Relaxed surfaces of Sc2GeS5 (P-1)

Miller indices refer to the conventional cell with roughly a = 9.5 Å, b = 10.4 Å, c = 7.4 Å, alpha = 90.8°, beta = 100.8°, gamma = 105.6°. A slab's termination, or an adsorbate's site, needn't be the most stable one. Unless it was free, the lattice is the bulk crystal's, which may come from another functional.

A (010) slab (8 Ge, 40 S and 16 Sc atoms), relaxed in r2SCAN:
64
Lattice="7.4128 0 0 -1.7824 9.3639 0 0 0 36.2119" pbc="T T F"
S 2.759 3.319 8.621
S 6.626 3.8 8.65
Ge 1.161 4.649 9.325
Sc 4.526 5.202 9.283
S 2.248 6.592 9.395
S 6.01 7.17 9.421
S 4.646 0.997 10.423
S 0.787 0.978 10.642
Sc 6.269 2.569 11.045
Sc 2.871 2.391 11.094
Ge -1.212 8.223 11.312
S 0.916 4.281 11.627
S 4.446 4.47 11.573
Sc 2.584 6.318 11.981
S 0.658 7.896 12.529
S 4.4 7.999 12.622
S 6.394 2.136 13.609
S 2.669 2.075 13.677
Sc 0.829 3.764 14.301
S 2.55 5.719 14.472
Ge 4.555 1.825 14.816
S -0.982 5.615 14.814
Sc 4.482 7.326 15.102
Sc 0.773 7.46 15.085
S -1.132 9.073 15.633
S 2.691 9.09 15.604
S 4.453 3.195 16.572
S 0.75 3.101 16.717
Sc 6.345 4.851 17.26
Ge 0.628 0.989 17.467
S 0.795 6.601 17.577
S 4.464 6.586 17.583
S 2.456 0.574 18.634
S 6.2 0.589 18.629
Ge 2.622 6.186 18.745
Sc 4.318 2.324 18.952
S 2.5 4.074 19.495
S 6.21 3.979 19.64
S -1.223 7.448 20.608
S 2.6 7.465 20.579
Sc 0.695 9.078 21.127
Sc 4.399 9.212 21.11
S 4.232 1.559 21.398
Ge 6.108 5.35 21.396
S 0.701 1.455 21.74
Sc 2.422 3.41 21.911
S 0.581 5.099 22.535
S 4.269 5.038 22.603
S 4.48 8.539 23.59
S 0.81 8.642 23.683
Sc 0.666 0.856 24.231
S 6.217 2.705 24.639
S 2.334 2.893 24.584
Ge 2.68 8.316 24.9
Sc 0.38 4.783 25.118
Sc 4.395 4.605 25.167
S 2.463 6.196 25.57
S 6.017 6.178 25.789
S 4.653 0.005 26.79
S 1.003 0.583 26.817
Sc 6.137 1.973 26.929
Ge 2.089 2.525 26.887
S 4.037 3.374 27.562
S 0.492 3.855 27.591

A (110) slab (8 Ge, 40 S and 16 Sc atoms), relaxed in r2SCAN with the first 26 atoms held:
64
Lattice="7.4128 0 0 -1.633 15.8192 0 0 0 26.5373" pbc="T T F"
S 2.745 10.846 11.55
S 4.747 13.821 11.746
S 1.027 13.991 11.709
S 0.949 1.337 11.814
S 4.625 1.327 11.807
S 1.028 7.618 11.822
S 4.721 7.674 11.811
S -0.805 10.547 11.755
S 2.844 4.549 11.851
S 6.438 4.513 11.863
Ge 2.784 0.275 12.443
Ge 2.894 6.671 12.565
Sc 0.95 11.891 13.164
Sc -0.817 8.552 13.373
Ge 4.652 13.772 13.972
Ge 6.396 4.349 14.094
S 2.742 0.111 14.674
S 6.336 0.076 14.687
S 0.817 3.287 14.723
S 4.554 3.297 14.73
S -0.894 12.825 14.716
S 2.826 12.769 14.726
S 6.519 6.452 14.828
S 2.8 6.622 14.792
S 0.939 9.897 14.782
S 4.802 9.598 14.987
S -0.874 15.079 8.58
S 0.97 5.604 8.714
S 4.6 5.595 8.656
S 6.506 8.679 8.65
S 2.879 8.997 8.654
S 0.995 11.849 8.669
S 4.755 11.839 8.677
S 2.767 2.668 8.822
Ge 6.486 6.516 8.814
S 3.039 15.033 8.798
Ge -0.823 12.933 8.962
S 6.521 2.384 9.131
Sc 2.769 0.445 9.633
Sc 1.079 9.556 10.118
Sc 4.641 3.626 10.233
Sc 4.582 9.636 10.172
Sc 2.901 12.954 10.196
Sc 6.405 0.228 10.312
Sc 0.938 3.647 10.308
Sc 0.829 0.977 16.23
Sc 2.775 4.396 16.226
Sc 4.539 0.998 16.305
Sc 4.645 7.489 16.341
Sc 2.965 10.807 16.366
Sc -0.945 10.887 16.419
Sc 6.41 4.179 16.905
S 2.659 2.24 17.406
Ge 0.957 7.51 17.575
S 6.412 1.956 17.715
S 4.507 5.41 17.739
Ge 1.06 13.928 17.723
S -0.836 14.839 17.824
S -0.861 8.594 17.868
S 2.791 8.604 17.86
S 4.668 11.447 17.883
S 1.041 11.764 17.887
S 2.946 14.848 17.881
S 1.007 5.365 17.958

A (10-1) slab (8 Ge, 40 S and 16 Sc atoms), relaxed in r2SCAN:
64
Lattice="10.4161 0 0 2.6773 10.5932 0 0 0 26.8243" pbc="T T F"
S 9.972 9.196 7.669
S 3.797 10.451 7.846
S 11.852 6.487 7.963
S 6.743 6.858 8.044
Sc 9.225 6.871 8.304
Sc 12.319 8.888 8.41
S 3.845 4.158 8.61
Ge 6.751 4.412 8.56
S 9.156 4.413 8.734
S 1.071 1.535 9.06
S 6.227 1.712 9.11
Sc 3.895 1.858 9.537
Ge 2.598 5.612 9.643
Sc 9.21 10.057 9.936
S 6.61 9.969 10.078
S 3.751 7.442 10.351
Sc 6.437 7.471 10.419
S 11.701 9.837 10.553
S 8.999 7.429 10.68
Ge 10.425 0.885 10.981
S 6.567 4.924 11.091
Sc 9.237 4.922 11.158
S 1.339 4.748 11.274
S 9.025 2.417 11.729
S 3.823 2.436 11.947
S 3.974 10.55 12.521
S 9.089 10.414 12.606
Sc 6.551 10.499 12.586
Ge 5.252 3.968 12.696
Sc 3.721 8.045 12.97
S 6.261 8.048 13.049
S 11.605 7.8 13.242
S 3.953 5.56 13.583
S 9.297 5.313 13.775
Sc 1.421 5.315 13.855
Ge 10.306 9.392 14.129
S 6.469 2.946 14.219
Sc 9.007 2.861 14.239
S 1.168 2.81 14.303
S 9.058 0.331 14.878
S 3.856 0.35 15.095
S 3.803 8.612 15.55
Sc 6.321 8.438 15.666
S 8.991 8.436 15.734
Ge 2.455 1.882 15.843
S 6.559 5.932 16.144
S 3.857 3.523 16.271
Sc 9.121 5.889 16.405
S 11.807 5.919 16.473
S 8.948 3.391 16.747
Sc 6.348 3.303 16.889
Ge 2.544 7.749 17.181
Sc 8.985 0.909 17.287
S 6.654 1.055 17.714
S 1.394 1.232 17.764
S 6.402 8.947 18.09
S 11.713 9.203 18.215
Ge 8.807 8.948 18.264
Sc 3.239 4.472 18.414
Sc 6.333 6.489 18.52
S 8.815 6.503 18.78
S 3.706 6.873 18.861
S 1.345 2.909 18.978
S 5.586 4.164 19.155

A (101) slab (16 Ge, 80 S and 32 Sc atoms), relaxed in r2SCAN with the first 60 atoms held:
128
Lattice="13.1238 0 0 -3.9123 20.4615 0 0 0 25.2906" pbc="T T F"
Sc 10.56 1.043 11.249
S 9.12 8.765 11.154
S 1.092 9.562 11.228
Sc 8.604 11.273 11.249
S 7.163 18.996 11.154
S -0.864 19.793 11.228
S 8.063 0.475 11.305
S 0 1.395 11.296
S 4.047 7.567 11.288
Sc 6.556 8.19 11.279
Sc -1.433 9.095 11.287
S 6.106 10.706 11.305
S -1.956 11.626 11.296
S 2.091 17.798 11.288
Sc 4.6 18.42 11.279
Sc -3.39 19.326 11.287
S 5.067 2.467 11.437
S 10.029 3.527 11.435
S 1.942 4.472 11.391
S 6.92 5.652 11.438
S -0.985 6.564 11.423
S 3.111 12.697 11.437
S 8.073 13.757 11.435
S -0.014 14.703 11.391
S 4.964 15.883 11.438
S -2.941 16.795 11.423
Sc 4.44 5 11.51
Sc 2.484 15.23 11.51
Ge 0.996 2.862 12.623
Ge -0.96 13.093 12.623
Ge 6.655 1.543 12.667
Ge 4.699 11.774 12.667
Sc 1.255 9.636 13.781
Sc -0.701 19.867 13.781
S 10.746 0.879 13.855
S 2.584 1.939 13.854
S 6.68 8.072 13.868
S -1.225 8.984 13.853
S 3.753 10.164 13.9
S 8.79 11.109 13.855
S 0.628 12.169 13.854
S 4.724 18.302 13.868
S -3.181 19.214 13.853
S 1.797 20.395 13.9
S 7.651 3.01 13.994
Sc 10.215 3.363 14.041
S -0.411 3.93 13.985
Sc 7.128 5.541 14.004
Sc -0.861 6.446 14.011
S 1.648 7.069 14.003
S 5.695 13.241 13.994
Sc 8.258 13.593 14.041
S -2.368 14.161 13.985
Sc 5.172 15.772 14.004
Sc -2.817 16.677 14.011
S -0.308 17.3 14.003
S 4.603 5.074 14.063
S 9.699 5.871 14.136
S 2.647 15.304 14.063
S 7.743 16.102 14.136
S 3.529 3.326 8.049
S 7.396 3.163 8.127
S 0.433 12.603 8.086
S 5.106 13.106 8.158
S 1.479 7.213 8.499
S 1.587 20.13 8.494
S 11.384 0.595 8.607
S 3.414 10.118 8.596
Ge 5.906 10.917 8.641
Ge -1.803 11.626 8.643
S -0.552 17.329 8.603
S -0.622 4.018 8.744
S 6.746 7.877 8.72
S -2.532 14.343 8.729
S 4.743 18.006 8.699
S 9.248 19.921 8.693
S 9.661 6.062 8.772
Sc 9.165 8.675 8.774
S -1.503 9.215 8.786
S 8.567 11.129 8.754
S 7.62 16.079 8.758
Sc 7.12 18.576 8.76
S 4.392 5.06 8.887
Sc 2.784 12.556 8.937
Sc -0.085 14.908 8.922
Sc 5.514 2.032 8.993
Sc 1.654 4.842 8.984
Sc 7.247 5.393 8.983
S 2.532 15.125 8.979
Sc 5.085 15.549 9.025
Ge 0.61 18.689 9.836
Ge 2.559 8.499 9.871
Ge 11.137 5.041 10.118
Ge 9.194 15.247 10.146
Ge 5.712 19.85 15.145
Ge 7.682 9.595 15.173
Ge 3.136 6.137 15.419
Ge 1.172 16.408 15.455
Sc -1.552 9.243 16.308
Sc 4.041 9.794 16.306
Sc 0.181 12.604 16.298
Sc -3.302 19.549 16.265
S -0.749 19.973 16.312
Sc 2.911 2.08 16.354
S 1.303 9.576 16.404
Sc 1.868 20.19 16.369
S 10.252 3.507 16.537
S 7.198 5.421 16.504
Sc 9.653 5.961 16.517
S 9.157 8.574 16.518
S 6.317 10.618 16.546
Sc 7.786 16.522 16.53
S 7.287 19.019 16.533
S 8.227 0.293 16.562
Ge 7.498 3.01 16.647
S -1.051 6.759 16.571
S 5.659 15.176 16.597
S -2.96 17.091 16.592
Ge -0.211 3.719 16.65
S 2.281 4.518 16.695
S 7.435 14.041 16.684
S 2.335 17.768 16.688
S 4.217 7.423 16.792
S 0.196 14.967 16.797
S 0.589 1.53 17.133
S 5.262 2.033 17.205
S 2.166 11.31 17.242
S -1.7 11.473 17.163
